Relaxed structures from a DFT study of Cr on Ru's site at the coherent twin boundary on (111) in Ru (Fm-3m)

They can include metastable forms and reference structures, such as a clean host or a free molecule. Learned potentials proposed many of the starting structures, and made any amorphous part.

A guest at one site (CrRu191, net moment 1.3 μB), relaxed in r2SCAN:
192
Lattice="8.0305 -4.6364 0 0 9.2729 0 0 0 34.8831" pbc="T T T"
Ru 4.013 -2.317 0.041
Ru 6.695 -2.317 0.041
Ru 0.008 0.004 0.046
Ru 2.677 0.001 0.043
Ru 5.346 0.004 0.046
Ru 1.339 2.318 0.043
Ru 4.015 2.318 0.043
Ru 6.689 2.32 0.041
Ru 0 4.633 0.041
Ru 2.677 4.627 0.046
Ru 5.354 4.633 0.041
Ru 1.341 6.956 0.041
Ru 5.354 -3.091 2.231
Ru 8.03 -3.091 2.232
Ru 4.015 -0.774 2.232
Ru 6.691 -0.772 2.232
Cr 2.677 1.545 2.234
Ru 5.355 1.546 2.232
Ru 1.338 3.864 2.232
Ru 4.016 3.864 2.232
Ru 6.693 3.864 2.232
Ru 0 6.182 2.231
Ru 2.677 6.181 2.232
Ru 1.338 8.499 2.232
Ru 6.694 -3.865 4.398
Ru 2.677 -1.537 4.391
Ru 5.354 -1.543 4.398
Ru 1.342 0.775 4.396
Ru 4.012 0.775 4.396
Ru 6.69 0.772 4.398
Ru 0.008 3.087 4.391
Ru 2.677 3.087 4.396
Ru 5.346 3.087 4.391
Ru 1.34 5.408 4.398
Ru 4.013 5.408 4.398
Ru 0 7.73 4.398
Ru 4.017 -2.32 6.625
Ru 6.69 -2.319 6.625
Ru 0 0 6.619
Ru 2.677 0.002 6.623
Ru 5.353 0 6.619
Ru 1.34 2.317 6.623
Ru 4.013 2.317 6.623
Ru 6.694 2.318 6.625
Ru -0.001 4.639 6.625
Ru 2.677 4.636 6.619
Ru 5.354 4.639 6.625
Ru 1.337 6.953 6.625
Ru 5.354 -3.091 8.758
Ru 1.339 -0.772 8.761
Ru 4.015 -0.772 8.761
Ru 6.691 -0.772 8.759
Ru 0.001 1.546 8.761
Ru 2.677 1.545 8.761
Ru 5.353 1.546 8.761
Ru 1.339 3.863 8.761
Ru 4.015 3.863 8.761
Ru 6.693 3.864 8.759
Ru 0 6.182 8.758
Ru 2.677 6.181 8.759
Ru 4.015 -2.318 10.898
Ru 6.693 -2.318 10.898
Ru 0 0 10.897
Ru 2.677 -0.001 10.898
Ru 5.354 0 10.897
Ru 1.338 2.319 10.898
Ru 4.016 2.319 10.898
Ru 6.692 2.318 10.898
Ru 0 4.636 10.898
Ru 2.677 4.637 10.897
Ru 5.353 4.636 10.898
Ru 1.339 6.955 10.898
Ru 6.692 -3.864 13.124
Ru 2.677 -1.545 13.124
Ru 5.354 -1.546 13.124
Ru 1.339 0.773 13.125
Ru 4.015 0.773 13.125
Ru 6.692 0.773 13.124
Ru 0 3.091 13.124
Ru 2.677 3.091 13.125
Ru 5.354 3.091 13.124
Ru 1.338 5.409 13.124
Ru 4.015 5.409 13.124
Ru 0 7.727 13.124
Ru 5.354 -3.091 15.29
Ru 1.338 -0.773 15.291
Ru 4.016 -0.773 15.291
Ru 6.692 -0.773 15.291
Ru 0 1.545 15.291
Ru 2.677 1.545 15.29
Ru 5.354 1.545 15.291
Ru 1.339 3.864 15.291
Ru 4.015 3.864 15.291
Ru 6.692 3.864 15.291
Ru 0 6.182 15.29
Ru 2.677 6.182 15.291
Ru 4.015 -2.318 17.482
Ru 6.692 -2.318 17.482
Ru 0 0 17.482
Ru 2.677 0 17.482
Ru 5.354 0 17.482
Ru 1.338 2.318 17.482
Ru 4.015 2.318 17.482
Ru 6.692 2.318 17.482
Ru 0 4.636 17.482
Ru 2.677 4.636 17.482
Ru 5.354 4.636 17.482
Ru 1.339 6.955 17.482
Ru 6.692 -3.864 19.673
Ru 2.677 -1.546 19.673
Ru 5.354 -1.545 19.673
Ru 1.339 0.773 19.673
Ru 4.015 0.773 19.673
Ru 6.692 0.773 19.673
Ru 0 3.091 19.673
Ru 2.677 3.091 19.673
Ru 5.354 3.091 19.673
Ru 1.338 5.409 19.673
Ru 4.015 5.409 19.673
Ru 0 7.727 19.673
Ru 5.354 -3.091 21.84
Ru 1.338 -0.773 21.84
Ru 4.015 -0.773 21.84
Ru 6.692 -0.773 21.839
Ru 0 1.545 21.84
Ru 2.677 1.545 21.84
Ru 5.354 1.545 21.84
Ru 1.339 3.864 21.84
Ru 4.015 3.864 21.84
Ru 6.692 3.864 21.839
Ru 0 6.182 21.84
Ru 2.677 6.182 21.839
Ru 4.015 -2.318 24.066
Ru 6.692 -2.318 24.066
Ru 0 0 24.066
Ru 2.677 0 24.067
Ru 5.354 0 24.066
Ru 1.338 2.318 24.067
Ru 4.015 2.318 24.067
Ru 6.692 2.318 24.066
Ru 0 4.636 24.066
Ru 2.677 4.636 24.066
Ru 5.354 4.636 24.066
Ru 1.338 6.955 24.066
Ru 6.692 -3.864 26.204
Ru 2.677 -1.546 26.204
Ru 5.354 -1.546 26.204
Ru 1.338 0.773 26.204
Ru 4.015 0.773 26.204
Ru 6.692 0.773 26.204
Ru 0 3.091 26.204
Ru 2.677 3.091 26.204
Ru 5.354 3.091 26.204
Ru 1.338 5.409 26.204
Ru 4.015 5.409 26.204
Ru 0 7.727 26.204
Ru 4.015 -2.318 28.342
Ru 6.692 -2.318 28.342
Ru 0.001 0 28.342
Ru 2.677 0 28.341
Ru 5.353 0 28.342
Ru 1.338 2.318 28.341
Ru 4.015 2.318 28.341
Ru 6.692 2.318 28.342
Ru 0 4.636 28.342
Ru 2.677 4.636 28.342
Ru 5.353 4.636 28.342
Ru 1.338 6.955 28.342
Ru 5.354 -3.091 30.572
Ru 1.337 -0.772 30.567
Ru 4.016 -0.772 30.567
Ru 6.693 -0.773 30.57
Ru 0 1.544 30.567
Ru 2.677 1.545 30.566
Ru 5.354 1.544 30.567
Ru 1.339 3.865 30.567
Ru 4.014 3.865 30.567
Ru 6.691 3.863 30.57
Ru 0 6.182 30.572
Ru 2.677 6.183 30.57
Ru 2.677 -1.544 32.737
Ru 5.355 -1.547 32.733
Ru 1.341 0.774 32.734
Ru 4.012 0.774 32.734
Ru 6.694 0.773 32.733
Ru 0.002 3.09 32.737
Ru 2.677 3.088 32.734
Ru 5.352 3.09 32.737
Ru 8.03 3.089 32.733
Ru 1.338 5.411 32.733
Ru 4.016 5.411 32.733
Ru 6.69 5.409 32.733

A guest at one site (CrRu191, net moment 0.9 μB), relaxed in r2SCAN:
192
Lattice="8.0305 -4.6364 0 0 9.2729 0 0 0 34.8831" pbc="T T T"
Ru 4.015 -2.318 0.043
Ru 6.693 -2.318 0.043
Ru 0.001 0 0.042
Ru 2.677 0 0.041
Ru 5.353 0 0.042
Ru 1.339 2.318 0.041
Ru 4.015 2.318 0.041
Ru 6.692 2.318 0.043
Ru 0 4.636 0.043
Ru 2.677 4.636 0.042
Ru 5.353 4.636 0.043
Ru 1.338 6.955 0.043
Ru 5.354 -3.091 2.237
Ru 8.029 -3.092 2.233
Ru 4.017 -0.773 2.233
Ru 6.693 -0.773 2.236
Ru 2.677 1.545 2.231
Ru 5.355 1.545 2.233
Ru 1.339 3.865 2.233
Ru 4.015 3.865 2.233
Ru 6.691 3.863 2.236
Ru 0 6.182 2.237
Ru 2.677 6.183 2.236
Ru 1.337 8.5 2.233
Ru 2.677 -1.543 4.406
Ru 5.355 -1.546 4.398
Ru 1.342 0.775 4.398
Ru 4.012 0.775 4.398
Ru 6.693 0.772 4.398
Ru 0.002 3.09 4.406
Ru 2.677 3.087 4.398
Ru 5.351 3.09 4.406
Ru 8.03 3.09 4.398
Ru 1.338 5.41 4.398
Ru 4.015 5.41 4.398
Ru 6.691 5.409 4.398
Ru 4.014 -2.318 6.629
Ru 6.693 -2.317 6.629
Ru 0.006 0.003 6.626
Ru 2.677 0.003 6.624
Ru 5.348 0.003 6.626
Ru 1.341 2.317 6.624
Ru 4.013 2.317 6.624
Ru 6.691 2.319 6.629
Ru 0 4.635 6.629
Ru 2.677 4.63 6.626
Ru 5.354 4.635 6.629
Ru 1.34 6.955 6.629
Ru 5.354 -3.091 8.762
Ru 1.341 -0.759 8.762
Ru 4.013 -0.759 8.762
Ru 6.692 -0.772 8.762
Ru 0.013 1.541 8.762
Cr 2.677 1.545 8.762
Ru 5.341 1.541 8.762
Ru 1.349 3.855 8.762
Ru 4.005 3.855 8.762
Ru 6.693 3.864 8.762
Ru 0 6.182 8.762
Ru 2.677 6.181 8.762
Ru 4.014 -2.318 10.894
Ru 6.693 -2.317 10.894
Ru 0.006 0.003 10.897
Ru 2.677 0.003 10.9
Ru 5.348 0.003 10.897
Ru 1.341 2.317 10.9
Ru 4.013 2.317 10.9
Ru 6.691 2.319 10.894
Ru 0 4.635 10.894
Ru 2.677 4.63 10.897
Ru 5.354 4.635 10.894
Ru 1.34 6.955 10.894
Ru 2.677 -1.543 13.117
Ru 5.355 -1.546 13.125
Ru 1.342 0.775 13.125
Ru 4.012 0.775 13.125
Ru 6.693 0.772 13.125
Ru 0.002 3.09 13.117
Ru 2.677 3.087 13.125
Ru 5.351 3.09 13.117
Ru 8.03 3.09 13.125
Ru 1.338 5.41 13.125
Ru 4.015 5.41 13.125
Ru 6.691 5.409 13.125
Ru 5.354 -3.091 15.286
Ru 8.029 -3.092 15.29
Ru 4.017 -0.773 15.29
Ru 6.693 -0.773 15.287
Ru 2.677 1.545 15.292
Ru 5.355 1.545 15.29
Ru 1.339 3.865 15.29
Ru 4.015 3.865 15.29
Ru 6.691 3.863 15.287
Ru 0 6.182 15.286
Ru 2.677 6.183 15.287
Ru 1.337 8.5 15.29
Ru 4.015 -2.318 17.48
Ru 6.693 -2.318 17.48
Ru 0.001 0 17.481
Ru 2.677 0 17.482
Ru 5.353 0 17.481
Ru 1.339 2.318 17.482
Ru 4.015 2.318 17.482
Ru 6.692 2.318 17.48
Ru 0 4.636 17.48
Ru 2.677 4.636 17.481
Ru 5.353 4.636 17.48
Ru 1.338 6.955 17.48
Ru 6.692 -3.864 19.672
Ru 2.677 -1.546 19.672
Ru 5.354 -1.546 19.672
Ru 1.338 0.772 19.671
Ru 4.016 0.772 19.671
Ru 6.692 0.773 19.672
Ru -0.001 3.091 19.672
Ru 2.677 3.092 19.671
Ru 5.354 3.091 19.672
Ru 1.338 5.409 19.672
Ru 4.015 5.409 19.672
Ru 0 7.727 19.672
Ru 5.354 -3.091 21.838
Ru 1.339 -0.773 21.838
Ru 4.015 -0.773 21.838
Ru 6.692 -0.773 21.838
Ru 0 1.546 21.838
Ru 2.677 1.545 21.84
Ru 5.354 1.546 21.838
Ru 1.338 3.863 21.838
Ru 4.015 3.863 21.838
Ru 6.692 3.864 21.838
Ru 0 6.182 21.838
Ru 2.677 6.182 21.838
Ru 4.015 -2.318 24.065
Ru 6.692 -2.318 24.065
Ru 0 0 24.065
Ru 2.677 0 24.065
Ru 5.354 0 24.065
Ru 1.338 2.318 24.065
Ru 4.015 2.318 24.065
Ru 6.692 2.318 24.065
Ru 0 4.637 24.065
Ru 2.677 4.636 24.065
Ru 5.354 4.637 24.065
Ru 1.338 6.955 24.065
Ru 6.692 -3.864 26.203
Ru 2.677 -1.546 26.203
Ru 5.354 -1.545 26.203
Ru 1.339 0.773 26.203
Ru 4.015 0.773 26.203
Ru 6.692 0.773 26.203
Ru 0 3.091 26.203
Ru 2.677 3.091 26.203
Ru 5.354 3.091 26.203
Ru 1.338 5.409 26.203
Ru 4.015 5.409 26.203
Ru 0 7.728 26.203
Ru 4.015 -2.318 28.341
Ru 6.692 -2.318 28.341
Ru 0 0 28.341
Ru 2.677 0 28.342
Ru 5.354 0 28.341
Ru 1.338 2.318 28.342
Ru 4.015 2.318 28.342
Ru 6.692 2.318 28.341
Ru 0 4.637 28.341
Ru 2.677 4.636 28.341
Ru 5.354 4.637 28.341
Ru 1.338 6.955 28.341
Ru 5.354 -3.091 30.568
Ru 1.339 -0.773 30.568
Ru 4.015 -0.773 30.568
Ru 6.692 -0.773 30.568
Ru 0 1.546 30.568
Ru 2.677 1.545 30.566
Ru 5.354 1.546 30.568
Ru 1.338 3.863 30.568
Ru 4.015 3.863 30.568
Ru 6.692 3.864 30.568
Ru 0 6.182 30.568
Ru 2.677 6.182 30.568
Ru 6.692 -3.864 32.734
Ru 2.677 -1.546 32.734
Ru 5.354 -1.546 32.734
Ru 1.338 0.772 32.735
Ru 4.016 0.772 32.735
Ru 6.692 0.773 32.734
Ru -0.001 3.091 32.734
Ru 2.677 3.092 32.735
Ru 5.354 3.091 32.734
Ru 1.338 5.409 32.734
Ru 4.015 5.409 32.734
Ru 0 7.727 32.734

A guest at one site (CrRu191, net moment 1 μB), relaxed in r2SCAN:
192
Lattice="8.0305 -4.6364 0 0 9.2729 0 0 0 34.8831" pbc="T T T"
Ru 4.016 -2.319 0.044
Ru 6.693 -2.317 0.042
Ru 0 0 0.041
Ru 2.677 -0.001 0.042
Ru 5.354 0 0.046
Ru 1.338 2.319 0.042
Ru 4.014 2.318 0.044
Ru 6.691 2.319 0.042
Ru 0 4.638 0.044
Ru 2.677 4.636 0.046
Ru 5.353 4.635 0.042
Ru 1.34 6.955 0.042
Ru 5.355 -3.092 2.236
Ru 1.336 -0.771 2.232
Ru 4.017 -0.773 2.232
Ru 6.692 -0.771 2.232
Ru 0 1.543 2.232
Ru 2.676 1.545 2.236
Ru 5.353 1.545 2.232
Ru 1.339 3.865 2.232
Ru 4.014 3.863 2.232
Ru 6.694 3.865 2.232
Ru 0 6.183 2.236
Ru 2.678 6.181 2.232
Ru 6.694 -3.865 4.405
Ru 2.669 -1.541 4.404
Ru 5.354 -1.549 4.398
Ru 1.336 0.771 4.405
Ru 4.013 0.774 4.398
Ru 6.695 0.774 4.398
Ru 0 3.082 4.404
Ru 2.677 3.088 4.398
Ru 5.362 3.095 4.404
Ru 1.336 5.411 4.398
Ru 4.018 5.411 4.398
Ru 0 7.73 4.405
Ru 4.014 -2.318 6.626
Ru 6.692 -2.316 6.623
Cr 0 0 6.622
Ru 2.679 -0.001 6.623
Ru 5.354 0 6.623
Ru 1.338 2.32 6.623
Ru 4.016 2.319 6.626
Ru 6.69 2.317 6.623
Ru 0 4.635 6.626
Ru 2.677 4.636 6.623
Ru 5.352 4.635 6.623
Ru 1.34 6.954 6.623
Ru 5.358 -3.093 8.756
Ru 1.331 -0.769 8.753
Ru 4.015 -0.773 8.762
Ru 6.693 -0.773 8.762
Ru 0 1.537 8.753
Ru 2.673 1.543 8.756
Ru 5.354 1.546 8.762
Ru 1.338 3.864 8.762
Ru 4.016 3.863 8.762
Ru 6.699 3.868 8.753
Ru 0 6.187 8.756
Ru 2.677 6.182 8.762
Ru 4.014 -2.318 10.892
Ru 6.696 -2.314 10.903
Ru 0 0 10.887
Ru 2.678 -0.006 10.903
Ru 5.354 0 10.897
Ru 1.334 2.322 10.903
Ru 4.016 2.319 10.892
Ru 6.686 2.32 10.903
Ru 0 4.635 10.892
Ru 2.677 4.636 10.897
Ru 5.352 4.631 10.903
Ru 1.344 6.956 10.903
Ru 6.691 -3.863 13.125
Ru 2.676 -1.545 13.122
Ru 5.356 -1.547 13.122
Ru 1.339 0.773 13.125
Ru 4.013 0.772 13.122
Ru 6.693 0.775 13.122
Ru 0 3.09 13.122
Ru 2.675 3.089 13.122
Ru 5.355 3.092 13.122
Ru 1.338 5.412 13.122
Ru 4.018 5.408 13.122
Ru 0 7.727 13.125
Ru 5.353 -3.091 15.289
Ru 1.339 -0.773 15.29
Ru 4.016 -0.773 15.291
Ru 6.692 -0.773 15.291
Ru 0 1.546 15.29
Ru 2.677 1.546 15.289
Ru 5.354 1.545 15.291
Ru 1.339 3.864 15.291
Ru 4.015 3.864 15.291
Ru 6.692 3.864 15.29
Ru 0 6.182 15.289
Ru 2.677 6.182 15.291
Ru 4.015 -2.318 17.482
Ru 6.692 -2.318 17.481
Ru 0 0 17.481
Ru 2.677 0 17.481
Ru 5.354 0 17.481
Ru 1.339 2.318 17.481
Ru 4.015 2.318 17.482
Ru 6.692 2.318 17.481
Ru 0 4.636 17.482
Ru 2.677 4.636 17.481
Ru 5.354 4.637 17.481
Ru 1.338 6.955 17.481
Ru 6.692 -3.864 19.672
Ru 2.677 -1.545 19.673
Ru 5.354 -1.546 19.673
Ru 1.338 0.773 19.672
Ru 4.015 0.773 19.673
Ru 6.692 0.773 19.673
Ru 0 3.091 19.673
Ru 2.677 3.091 19.673
Ru 5.354 3.091 19.673
Ru 1.338 5.409 19.673
Ru 4.015 5.409 19.673
Ru 0 7.728 19.672
Ru 5.354 -3.091 21.839
Ru 1.339 -0.773 21.839
Ru 4.015 -0.773 21.839
Ru 6.692 -0.773 21.839
Ru 0 1.546 21.839
Ru 2.677 1.545 21.839
Ru 5.354 1.546 21.839
Ru 1.338 3.864 21.839
Ru 4.015 3.864 21.839
Ru 6.692 3.864 21.839
Ru 0 6.182 21.839
Ru 2.677 6.182 21.839
Ru 4.016 -2.318 24.066
Ru 6.692 -2.318 24.066
Ru 0 0 24.066
Ru 2.677 0 24.066
Ru 5.354 0 24.066
Ru 1.339 2.318 24.066
Ru 4.015 2.318 24.066
Ru 6.692 2.318 24.066
Ru 0 4.637 24.066
Ru 2.677 4.636 24.066
Ru 5.354 4.637 24.066
Ru 1.338 6.955 24.066
Ru 6.692 -3.864 26.204
Ru 2.677 -1.545 26.203
Ru 5.354 -1.545 26.204
Ru 1.338 0.773 26.204
Ru 4.015 0.773 26.204
Ru 6.692 0.773 26.204
Ru 0 3.091 26.203
Ru 2.677 3.091 26.204
Ru 5.354 3.091 26.203
Ru 1.339 5.409 26.204
Ru 4.015 5.409 26.204
Ru 0 7.727 26.204
Ru 4.015 -2.318 28.341
Ru 6.692 -2.318 28.341
Ru 0 0 28.341
Ru 2.677 0 28.341
Ru 5.354 0 28.341
Ru 1.338 2.318 28.341
Ru 4.015 2.318 28.341
Ru 6.692 2.318 28.341
Ru 0 4.636 28.341
Ru 2.677 4.636 28.341
Ru 5.354 4.637 28.341
Ru 1.338 6.955 28.341
Ru 5.353 -3.091 30.568
Ru 1.339 -0.773 30.568
Ru 4.015 -0.773 30.568
Ru 6.692 -0.773 30.568
Ru 0 1.546 30.568
Ru 2.677 1.546 30.568
Ru 5.354 1.545 30.568
Ru 1.339 3.864 30.568
Ru 4.015 3.864 30.568
Ru 6.692 3.864 30.568
Ru 0 6.181 30.568
Ru 2.677 6.182 30.568
Ru 6.692 -3.864 32.733
Ru 2.676 -1.545 32.734
Ru 5.354 -1.546 32.734
Ru 1.339 0.773 32.733
Ru 4.015 0.773 32.734
Ru 6.692 0.773 32.734
Ru 0 3.09 32.734
Ru 2.677 3.091 32.734
Ru 5.354 3.091 32.734
Ru 1.338 5.409 32.734
Ru 4.016 5.409 32.734
Ru 0 7.727 32.733

A guest at one site (CrRu191, net moment 1.7 μB), relaxed in r2SCAN:
192
Lattice="8.0305 -4.6364 0 0 9.2729 0 0 0 34.8831" pbc="T T T"
Ru 6.693 -2.319 0.046
Ru 0.004 0.002 0.041
Ru 2.673 0.002 0.041
Ru 5.357 0 0.039
Ru 8.029 0.003 0.039
Ru 1.338 2.314 0.041
Ru 4.014 2.318 0.046
Ru 6.691 2.315 0.039
Ru 2.679 4.639 0.039
Ru 5.351 4.637 0.039
Ru 1.338 6.956 0.046
Ru 4.017 6.952 0.039
Ru 5.356 -3.089 2.232
Ru 8.029 -3.09 2.226
Ru 4.006 -0.767 2.241
Ru 6.692 -0.776 2.232
Ru 2.679 1.546 2.226
Ru 5.351 1.547 2.232
Ru 1.338 3.853 2.241
Ru 4.016 3.86 2.232
Ru 6.701 3.869 2.241
Ru 0.003 6.183 2.232
Ru 2.674 6.183 2.232
Ru 1.338 8.498 2.226
Ru 6.69 -3.863 4.399
Ru 5.355 -1.546 4.398
Ru 8.028 -1.544 4.399
Cr 1.338 0.773 4.4
Ru 4.018 0.774 4.399
Ru 6.692 0.773 4.396
Ru 2.679 3.093 4.399
Ru 5.352 3.09 4.398
Ru 1.338 5.411 4.398
Ru 4.015 5.409 4.396
Ru 0 7.725 4.399
Ru 2.677 7.725 4.399
Ru 4.015 -2.31 6.624
Ru 6.701 -2.323 6.62
Ru 2.685 -0.005 6.628
Ru 5.346 -0.004 6.624
Ru 1.338 2.327 6.628
Ru 4.007 2.313 6.62
Ru 6.692 2.326 6.624
Ru 0.007 4.632 6.624
Ru 2.67 4.632 6.624
Ru 5.361 4.633 6.624
Ru 8.023 4.632 6.628
Ru 1.338 6.964 6.62
Ru 5.354 -3.09 8.761
Ru 1.338 -0.772 8.762
Ru 4.013 -0.772 8.76
Ru 6.691 -0.773 8.761
Ru 0.001 1.545 8.762
Ru 2.676 1.545 8.762
Ru 5.354 1.546 8.761
Ru 1.338 3.861 8.76
Ru 4.016 3.863 8.761
Ru 6.694 3.865 8.76
Ru 0.001 6.181 8.761
Ru 2.676 6.181 8.761
Ru 6.693 -2.318 10.895
Ru 0 0 10.902
Ru 2.676 0 10.902
Ru 5.354 0.002 10.897
Ru 8.029 0 10.897
Ru 1.338 2.318 10.902
Ru 4.015 2.318 10.895
Ru 6.693 2.317 10.897
Ru 2.678 4.636 10.897
Ru 5.353 4.638 10.897
Ru 1.338 6.955 10.895
Ru 4.014 6.954 10.897
Ru 6.692 -3.864 13.125
Ru 2.677 -1.546 13.125
Ru 5.353 -1.545 13.125
Ru 1.338 0.773 13.125
Ru 4.016 0.772 13.125
Ru 6.692 0.773 13.124
Ru 0 3.092 13.125
Ru 2.677 3.092 13.125
Ru 5.354 3.091 13.125
Ru 1.338 5.408 13.125
Ru 4.015 5.409 13.124
Ru -0.001 7.727 13.125
Ru 5.354 -3.091 15.291
Ru 1.338 -0.773 15.291
Ru 4.015 -0.773 15.29
Ru 6.692 -0.773 15.291
Ru -0.001 1.546 15.291
Ru 2.677 1.546 15.291
Ru 5.354 1.546 15.291
Ru 1.338 3.864 15.29
Ru 4.015 3.864 15.291
Ru 6.692 3.864 15.29
Ru 0 6.182 15.291
Ru 2.677 6.182 15.291
Ru 4.015 -2.318 17.482
Ru 6.692 -2.318 17.482
Ru 0 0 17.482
Ru 2.676 0 17.482
Ru 5.354 0 17.482
Ru 1.338 2.318 17.482
Ru 4.015 2.318 17.482
Ru 6.692 2.318 17.482
Ru 0 4.636 17.482
Ru 2.677 4.636 17.482
Ru 5.354 4.637 17.482
Ru 1.338 6.954 17.482
Ru 6.692 -3.864 19.673
Ru 2.677 -1.546 19.673
Ru 5.354 -1.545 19.673
Ru 1.338 0.773 19.673
Ru 4.015 0.773 19.673
Ru 6.692 0.773 19.673
Ru 0 3.091 19.673
Ru 2.677 3.091 19.673
Ru 5.354 3.091 19.673
Ru 1.338 5.409 19.673
Ru 4.015 5.409 19.673
Ru 0 7.727 19.673
Ru 5.354 -3.091 21.839
Ru 1.338 -0.772 21.839
Ru 4.015 -0.773 21.839
Ru 6.692 -0.773 21.839
Ru 0 1.545 21.839
Ru 2.677 1.545 21.839
Ru 5.353 1.546 21.839
Ru 1.338 3.864 21.839
Ru 4.015 3.863 21.839
Ru 6.692 3.864 21.839
Ru 0 6.182 21.839
Ru 2.677 6.182 21.839
Ru 4.015 -2.318 24.066
Ru 6.692 -2.318 24.066
Ru 0 0 24.066
Ru 2.677 0 24.066
Ru 5.354 0 24.066
Ru 1.338 2.318 24.066
Ru 4.015 2.318 24.066
Ru 6.692 2.318 24.066
Ru 0 4.636 24.066
Ru 2.677 4.636 24.066
Ru 5.354 4.637 24.066
Ru 1.338 6.955 24.066
Ru 6.692 -3.864 26.204
Ru 2.677 -1.546 26.204
Ru 5.354 -1.546 26.203
Ru 1.338 0.773 26.203
Ru 4.015 0.773 26.204
Ru 6.692 0.773 26.203
Ru 0 3.091 26.204
Ru 2.677 3.091 26.204
Ru 5.354 3.091 26.203
Ru 1.338 5.409 26.203
Ru 4.015 5.409 26.203
Ru 0 7.727 26.204
Ru 4.015 -2.318 28.341
Ru 6.691 -2.318 28.342
Ru -0.001 0 28.341
Ru 2.678 0 28.341
Ru 5.354 0 28.341
Ru 1.338 2.319 28.341
Ru 4.016 2.319 28.342
Ru 6.692 2.318 28.341
Ru 0 4.636 28.341
Ru 2.677 4.636 28.341
Ru 5.354 4.636 28.341
Ru 1.338 6.954 28.342
Ru 5.354 -3.091 30.568
Ru 1.338 -0.773 30.566
Ru 4.015 -0.772 30.567
Ru 6.693 -0.773 30.568
Ru 0 1.545 30.566
Ru 2.677 1.545 30.566
Ru 5.354 1.545 30.568
Ru 1.338 3.863 30.567
Ru 4.015 3.864 30.568
Ru 6.693 3.864 30.567
Ru 0 6.182 30.568
Ru 2.677 6.182 30.568
Ru 2.678 -1.545 32.732
Ru 5.354 -1.546 32.734
Ru 1.338 0.773 32.732
Ru 4.016 0.772 32.732
Ru 6.692 0.773 32.739
Ru 0.001 3.092 32.732
Ru 2.676 3.092 32.732
Ru 5.354 3.091 32.734
Ru 8.029 3.091 32.732
Ru 1.338 5.409 32.734
Ru 4.015 5.409 32.739
Ru 6.692 5.408 32.732
